Relaxed crystal structures

In2GaP3 (Imm2), relaxed in r2SCAN:
{"group": "Imm2", "cell": {"a": 4.059, "b": 12.202, "c": 5.766}, "sites": [["Ga", "2a", 0, 0, 0], ["In", "4d", 0, 0.336, -0.0013], ["P", "2b", 0, 0.5, 0.2746], ["P", "4d", 0, 0.1587, 0.2342]]}
